Relaxed structures from a DFT study of these cases:
- C in place of one Al atom in the top plane of the Al-terminated θ-CuAl2(001) surface
- C in place of one Al atom 2.3 Å below the Al-terminated θ-CuAl2(001) surface
- C in place of one Al atom 4.7 Å below the Al-terminated θ-CuAl2(001) surface

They can include metastable forms, forms that only their symmetry keeps from distorting, and reference structures, such as a clean host or a free molecule. Many lattices were held, and may come from another functional. Learned potentials proposed many of the starting structures, and made any amorphous part.

A slab (47 Al, 1 C and 20 Cu atoms), relaxed in rev-vdW-DF2 with the first 24 atoms held:
68
Lattice="8.5418 0 0 0 8.5418 0 0 0 25.7" pbc="T T F"
Al 2.135 0.783 5.5
Al 5.054 2.135 5.5
Al 7.758 2.135 5.5
Al 2.135 3.488 5.5
Al 6.406 5.054 5.5
Al 0.783 6.406 5.5
Al 3.488 6.406 5.5
Al 6.406 7.758 5.5
Cu 0 0 6.717
Cu 4.271 0 6.717
Cu 0 4.271 6.717
Cu 4.271 4.271 6.717
Al 6.406 0.783 7.934
Al 0.783 2.135 7.934
Al 3.488 2.135 7.934
Al 6.406 3.488 7.934
Al 2.135 5.054 7.934
Al 5.054 6.406 7.934
Al 7.758 6.406 7.934
Al 2.135 7.758 7.934
Cu 0 0 9.15
Cu 4.271 0 9.15
Cu 0 4.271 9.15
Cu 4.271 4.271 9.15
Al 6.408 5.064 10.339
Al 3.493 6.417 10.349
Al 2.136 0.789 10.382
Al 5.035 2.139 10.354
Al 7.768 2.144 10.351
Al 2.133 3.509 10.366
Al 0.777 6.412 10.359
Al 6.404 7.779 10.365
Cu 4.267 4.29 11.547
Cu 4.268 0.01 11.585
Cu 8.54 0.017 11.575
Cu 0 4.289 11.551
Al 6.407 3.493 12.737
Al 6.401 0.804 12.793
Al 3.494 2.143 12.755
Al 0.781 2.154 12.753
Al 2.126 5.101 12.761
Al 5.057 6.426 12.766
Al 7.759 6.424 12.773
Al 2.138 7.8 12.815
Cu 4.286 0.026 14.037
Cu 8.522 0.032 14.007
Cu 0.02 4.29 13.97
Cu 4.233 4.288 13.951
Al 5.071 2.187 15.147
Al 2.125 3.508 15.144
Al 6.378 4.974 15.075
Al 6.399 7.717 15.128
Al 2.144 0.79 15.199
Al 7.776 2.211 15.17
Al 0.761 6.463 15.193
Al 3.516 6.46 15.225
Cu 4.243 4.327 16.398
Cu 8.514 0.061 16.539
Cu 8.541 4.374 16.48
Cu 4.403 0.022 16.6
C 6.432 7.958 17.13
Al 7.315 6.279 17.45
Al 0.869 2.223 17.467
Al 3.504 2.201 17.479
Al 2.162 5.153 17.456
Al 2.166 7.785 17.497
Al 6.479 1.277 17.605
Al 6.268 3.814 17.691

A slab (47 Al, 1 C and 20 Cu atoms), relaxed in rev-vdW-DF2 with the first 24 atoms held:
68
Lattice="8.5418 0 0 0 8.5418 0 0 0 25.7" pbc="T T F"
Al 2.135 0.783 5.5
Al 5.054 2.135 5.5
Al 7.758 2.135 5.5
Al 2.135 3.488 5.5
Al 6.406 5.054 5.5
Al 0.783 6.406 5.5
Al 3.488 6.406 5.5
Al 6.406 7.758 5.5
Cu 0 0 6.717
Cu 4.271 0 6.717
Cu 0 4.271 6.717
Cu 4.271 4.271 6.717
Al 6.406 0.783 7.934
Al 0.783 2.135 7.934
Al 3.488 2.135 7.934
Al 6.406 3.488 7.934
Al 2.135 5.054 7.934
Al 5.054 6.406 7.934
Al 7.758 6.406 7.934
Al 2.135 7.758 7.934
Cu 0 0 9.15
Cu 4.271 0 9.15
Cu 0 4.271 9.15
Cu 4.271 4.271 9.15
Al 5.043 2.134 10.345
Al 2.139 0.777 10.367
Al 7.787 2.141 10.368
Al 2.134 3.497 10.376
Al 6.413 5.039 10.373
Al 0.782 6.403 10.367
Al 3.499 6.401 10.367
Al 6.412 7.759 10.359
Cu 0.014 0.001 11.561
Cu 0.009 4.273 11.579
Cu 4.274 4.261 11.563
Cu 4.273 8.538 11.551
Al 6.417 0.801 12.696
Al 7.746 6.411 12.749
Al 0.8 2.147 12.765
Al 3.502 2.124 12.75
Al 6.422 3.497 12.755
Al 2.15 5.039 12.776
Al 5.021 6.396 12.761
Al 2.166 7.745 12.755
Cu 4.285 0.009 13.969
Cu 4.283 4.23 13.989
Cu 0.017 4.309 14.024
Cu 0.077 8.531 13.983
Al 6.49 7.871 15.005
Al 5.181 2.087 15.135
Al 6.378 5.011 15.139
Al 2.224 0.755 15.166
Al 7.894 2.132 15.189
Al 2.173 3.487 15.187
Al 0.989 6.413 15.169
Al 3.81 6.35 15.36
C 5.64 6.553 16.323
Cu 4.348 4.1 16.518
Cu 0.064 4.37 16.523
Cu 4.539 8.448 16.549
Cu 0.139 8.465 16.489
Al 7.369 6.454 17.328
Al 6.657 0.827 17.529
Al 3.586 1.97 17.514
Al 0.945 2.143 17.451
Al 6.551 3.406 17.479
Al 2.253 5.106 17.464
Al 2.302 7.741 17.484

A slab (47 Al, 1 C and 20 Cu atoms), relaxed in rev-vdW-DF2 with the first 24 atoms held:
68
Lattice="8.5418 0 0 0 8.5418 0 0 0 25.7" pbc="T T F"
Al 2.135 0.783 5.5
Al 5.054 2.135 5.5
Al 7.758 2.135 5.5
Al 2.135 3.488 5.5
Al 6.406 5.054 5.5
Al 0.783 6.406 5.5
Al 3.488 6.406 5.5
Al 6.406 7.758 5.5
Cu 0 0 6.717
Cu 4.271 0 6.717
Cu 0 4.271 6.717
Cu 4.271 4.271 6.717
Al 6.406 0.783 7.934
Al 0.783 2.135 7.934
Al 3.488 2.135 7.934
Al 6.406 3.488 7.934
Al 2.135 5.054 7.934
Al 5.054 6.406 7.934
Al 7.758 6.406 7.934
Al 2.135 7.758 7.934
Cu 0 0 9.15
Cu 4.271 0 9.15
Cu 0 4.271 9.15
Cu 4.271 4.271 9.15
Al 2.157 3.5 10.345
Al 0.787 6.421 10.331
Al 2.15 0.761 10.371
Al 5.069 2.129 10.363
Al 7.773 2.134 10.356
Al 6.418 5.074 10.353
Al 3.492 6.41 10.385
Al 6.417 7.77 10.385
Cu 0.034 4.291 11.522
Cu 0.021 0.004 11.584
Cu 4.3 4.281 11.57
Cu 4.284 8.53 11.588
Al 0.824 2.143 12.697
Al 3.536 2.136 12.729
Al 6.455 3.499 12.721
Al 2.191 5.1 12.737
Al 6.435 0.774 12.759
Al 5.14 6.423 12.753
Al 7.92 6.435 12.839
Al 2.157 7.75 12.787
Cu 0.104 4.267 13.885
Cu 0.057 0.076 14.03
Cu 4.341 4.386 14.01
Cu 4.313 8.461 14.045
Al 5.12 2.132 14.97
Al 2.308 3.414 15.012
Al 6.596 5.139 15.027
Al 2.193 0.798 15.078
Al 7.834 2.325 15.109
Al 6.508 7.896 15.209
Al 3.148 6.326 15.331
Cu 0.425 4.454 16.274
Cu 8.472 0.402 16.511
Cu 4.683 4.148 16.47
Cu 4.364 8.452 16.56
C 1.664 6.069 16.855
Al 8.204 6.61 17.045
Al 3.49 2.052 17.349
Al 5.481 6.363 17.323
Al 6.314 1.422 17.363
Al 2.045 7.96 17.376
Al 0.753 2.385 17.601
Al 6.93 4.047 17.66
Al 2.602 4.539 17.677

A slab (47 Al, 1 C and 20 Cu atoms), relaxed in rev-vdW-DF2 with the first 24 atoms held:
68
Lattice="8.5418 0 0 0 8.5418 0 0 0 25.7" pbc="T T F"
Al 2.135 0.783 5.5
Al 5.054 2.135 5.5
Al 7.758 2.135 5.5
Al 2.135 3.488 5.5
Al 6.406 5.054 5.5
Al 0.783 6.406 5.5
Al 3.488 6.406 5.5
Al 6.406 7.758 5.5
Cu 0 0 6.717
Cu 4.271 0 6.717
Cu 0 4.271 6.717
Cu 4.271 4.271 6.717
Al 6.406 0.783 7.934
Al 0.783 2.135 7.934
Al 3.488 2.135 7.934
Al 6.406 3.488 7.934
Al 2.135 5.054 7.934
Al 5.054 6.406 7.934
Al 7.758 6.406 7.934
Al 2.135 7.758 7.934
Cu 0 0 9.15
Cu 4.271 0 9.15
Cu 0 4.271 9.15
Cu 4.271 4.271 9.15
Al 2.159 3.498 10.341
Al 0.789 6.42 10.328
Al 2.146 0.767 10.36
Al 5.073 2.133 10.358
Al 7.771 2.134 10.352
Al 6.413 5.066 10.359
Al 3.501 6.399 10.388
Al 6.418 7.768 10.378
Cu 0.029 4.29 11.517
Cu 0.016 0 11.588
Cu 4.304 4.276 11.594
Cu 4.284 8.52 11.579
Al 0.824 2.138 12.696
Al 3.533 2.132 12.707
Al 6.449 3.505 12.741
Al 2.196 5.089 12.716
Al 6.435 0.771 12.754
Al 5.142 6.407 12.772
Al 7.898 6.433 12.841
Al 2.143 7.757 12.751
Cu 0.107 4.267 13.873
Cu 0.046 0.075 14.042
Cu 4.316 8.453 14.027
Cu 4.355 4.406 14.108
Al 5.105 2.099 14.914
Al 2.293 3.38 14.945
Al 2.19 0.791 15.068
Al 7.853 2.341 15.117
Al 6.642 5.116 15.064
Al 3.006 6.42 15.134
Al 6.502 7.9 15.237
Cu 0.515 4.485 16.254
Cu 8.423 0.435 16.555
Cu 4.978 3.899 16.632
Cu 4.38 8.447 16.554
C 1.733 6.105 16.782
Al 8.256 6.626 17.043
Al 6.27 1.578 17.337
Al 5.449 6.296 17.275
Al 3.428 2.008 17.373
Al 2.049 7.99 17.372
Al 2.831 4.627 17.476
Al 0.758 2.419 17.635
Al 7.149 4.164 17.827

A slab (47 Al, 1 C and 20 Cu atoms), relaxed in rev-vdW-DF2 with the first 24 atoms held:
68
Lattice="8.5418 0 0 0 8.5418 0 0 0 25.7" pbc="T T F"
Al 2.135 0.783 5.5
Al 5.054 2.135 5.5
Al 7.758 2.135 5.5
Al 2.135 3.488 5.5
Al 6.406 5.054 5.5
Al 0.783 6.406 5.5
Al 3.488 6.406 5.5
Al 6.406 7.758 5.5
Cu 0 0 6.717
Cu 4.271 0 6.717
Cu 0 4.271 6.717
Cu 4.271 4.271 6.717
Al 6.406 0.783 7.934
Al 0.783 2.135 7.934
Al 3.488 2.135 7.934
Al 6.406 3.488 7.934
Al 2.135 5.054 7.934
Al 5.054 6.406 7.934
Al 7.758 6.406 7.934
Al 2.135 7.758 7.934
Cu 0 0 9.15
Cu 4.271 0 9.15
Cu 0 4.271 9.15
Cu 4.271 4.271 9.15
Al 2.139 0.785 10.331
Al 2.139 3.488 10.332
Al 0.761 6.406 10.336
Al 3.461 6.407 10.347
Al 5.054 2.136 10.373
Al 7.772 2.135 10.375
Al 6.423 5.043 10.355
Al 6.424 7.767 10.354
Cu 0.01 0.02 11.574
Cu 0.01 4.251 11.574
Cu 4.294 4.297 11.568
Cu 4.296 8.516 11.567
Al 2.153 4.936 12.725
Al 2.155 7.878 12.722
Al 6.449 0.768 12.794
Al 0.844 2.135 12.766
Al 3.55 2.136 12.784
Al 6.447 3.503 12.793
Al 5.215 6.407 12.773
Al 8.049 6.406 12.867
Cu 4.329 4.313 13.985
C 1.49 6.409 13.962
Cu 4.33 8.5 13.984
Cu 0.038 0.086 14.062
Cu 0.035 4.182 14.061
Al 3.286 6.407 15.077
Al 2.198 0.818 15.211
Al 5.008 2.136 15.154
Al 7.715 2.134 15.247
Al 2.198 3.457 15.212
Al 6.442 5.071 15.219
Al 6.442 7.743 15.219
Al 0.434 6.406 15.698
Cu 4.214 4.371 16.455
Cu 4.212 8.445 16.454
Cu 8.502 0.119 16.568
Cu 8.503 4.151 16.566
Al 6.286 0.833 17.452
Al 0.985 2.135 17.539
Al 3.635 2.138 17.52
Al 6.288 3.438 17.45
Al 2.023 4.989 17.606
Al 2.022 7.823 17.605
Al 4.36 6.408 17.793

A slab (47 Al, 1 C and 20 Cu atoms), relaxed in rev-vdW-DF2 with the first 24 atoms held:
68
Lattice="8.5418 0 0 0 8.5418 0 0 0 25.7" pbc="T T F"
Al 2.135 0.783 5.5
Al 5.054 2.135 5.5
Al 7.758 2.135 5.5
Al 2.135 3.488 5.5
Al 6.406 5.054 5.5
Al 0.783 6.406 5.5
Al 3.488 6.406 5.5
Al 6.406 7.758 5.5
Cu 0 0 6.717
Cu 4.271 0 6.717
Cu 0 4.271 6.717
Cu 4.271 4.271 6.717
Al 6.406 0.783 7.934
Al 0.783 2.135 7.934
Al 3.488 2.135 7.934
Al 6.406 3.488 7.934
Al 2.135 5.054 7.934
Al 5.054 6.406 7.934
Al 7.758 6.406 7.934
Al 2.135 7.758 7.934
Cu 0 0 9.15
Cu 4.271 0 9.15
Cu 0 4.271 9.15
Cu 4.271 4.271 9.15
Al 6.345 7.855 10.241
Al 2.075 0.734 10.407
Al 4.998 2.13 10.39
Al 7.708 2.092 10.351
Al 2.131 3.469 10.365
Al 6.428 5.015 10.35
Al 3.361 6.4 10.392
Al 0.487 6.348 10.578
C 7.151 6.543 11.524
Cu 8.533 4.107 11.599
Cu 4.271 4.317 11.566
Cu 4.216 8.498 11.573
Cu 8.406 8.482 11.637
Al 3.499 2.125 12.744
Al 6.372 0.793 12.832
Al 0.781 2.053 12.817
Al 6.399 3.473 12.8
Al 2.091 5.006 12.775
Al 5.558 6.409 12.775
Al 2.085 7.752 12.804
Cu 0.015 4.187 14.027
Cu 4.293 4.316 13.96
Cu 4.303 8.448 13.971
Cu 0.01 0.02 14.069
Al 5.059 2.115 15.142
Al 0.715 6.371 15.109
Al 2.171 0.761 15.207
Al 2.168 3.458 15.185
Al 6.449 5.043 15.192
Al 3.454 6.379 15.155
Al 6.444 7.717 15.221
Al 7.769 2.109 15.262
Cu 4.291 4.261 16.432
Cu 0.016 4.23 16.52
Cu 4.288 8.495 16.456
Cu 0.009 8.525 16.556
Al 2.143 7.657 17.439
Al 6.381 0.8 17.487
Al 0.951 2.111 17.451
Al 3.569 2.115 17.484
Al 6.384 3.466 17.488
Al 2.151 5.054 17.453
Al 5.114 6.369 17.45
Al 7.739 6.369 17.514

A slab (47 Al, 1 C and 20 Cu atoms), relaxed in rev-vdW-DF2 with the first 24 atoms held:
68
Lattice="8.5418 0 0 0 8.5418 0 0 0 25.7" pbc="T T F"
Al 2.135 0.783 5.5
Al 5.054 2.135 5.5
Al 7.758 2.135 5.5
Al 2.135 3.488 5.5
Al 6.406 5.054 5.5
Al 0.783 6.406 5.5
Al 3.488 6.406 5.5
Al 6.406 7.758 5.5
Cu 0 0 6.717
Cu 4.271 0 6.717
Cu 0 4.271 6.717
Cu 4.271 4.271 6.717
Al 6.406 0.783 7.934
Al 0.783 2.135 7.934
Al 3.488 2.135 7.934
Al 6.406 3.488 7.934
Al 2.135 5.054 7.934
Al 5.054 6.406 7.934
Al 7.758 6.406 7.934
Al 2.135 7.758 7.934
Cu 0 0 9.15
Cu 4.271 0 9.15
Cu 0 4.271 9.15
Cu 4.271 4.271 9.15
Al 7.722 2.131 10.31
Al 6.408 5.059 10.331
Al 3.407 6.415 10.333
Al 6.398 7.766 10.327
Al 2.122 0.771 10.37
Al 4.99 2.136 10.391
Al 2.119 3.486 10.35
Al 0.625 6.404 10.48
Cu 8.496 4.19 11.548
Cu 8.481 0.057 11.556
Cu 4.224 4.359 11.557
Cu 4.237 8.458 11.599
Al 6.29 0.82 12.735
Al 6.323 3.503 12.711
Al 2.017 5.053 12.74
Al 5.524 6.455 12.738
Al 0.747 2.072 12.759
Al 3.468 2.146 12.759
Al 2.017 7.803 12.782
Cu 8.466 4.136 13.94
Cu 4.216 4.361 13.94
Cu 4.148 0.003 14.032
C 7.068 6.666 14.031
Cu 8.323 8.517 13.993
Al 0.42 6.364 14.995
Al 4.925 2.165 15.144
Al 2.072 3.462 15.112
Al 6.364 5.065 15.141
Al 3.267 6.431 15.091
Al 1.976 0.75 15.216
Al 7.613 2.126 15.191
Al 6.241 7.884 15.424
Cu 4.181 4.346 16.391
Cu 8.427 4.255 16.42
Cu 8.373 0.059 16.621
Cu 4.124 8.526 16.572
Al 0.792 2.188 17.445
Al 2.017 4.97 17.438
Al 1.951 7.588 17.424
Al 6.239 1.186 17.502
Al 3.407 2.216 17.455
Al 4.967 6.395 17.573
Al 7.719 6.373 17.568
Al 6.288 3.869 17.669
